Relaxed crystal structures

MnFe4 (R-3m), relaxed in r2SCAN:
{"group": "R-3m", "cell": {"a": 2.594, "c": 32.48}, "sites": [["Mn", "3a", 0, 0, 0], ["Fe", "6c", 0, 0, 0.1337], ["Fe", "6c", 0, 0, 0.4006]]}

CoCu4 (R-3m), relaxed in r2SCAN:
{"group": "R-3m", "cell": {"a": 2.503, "c": 31.39}, "sites": [["Co", "3a", 0, 0, 0], ["Cu", "6c", 0, 0, 0.1334], ["Cu", "6c", 0, 0, 0.2666]]}

Co2NiCu2 (R-3m), relaxed in r2SCAN:
{"group": "R-3m", "cell": {"a": 2.475, "c": 31.124}, "sites": [["Ni", "3a", 0, 0, 0], ["Cu", "6c", 0, 0, 0.2005], ["Co", "6c", 0, 0, 0.3983]]}
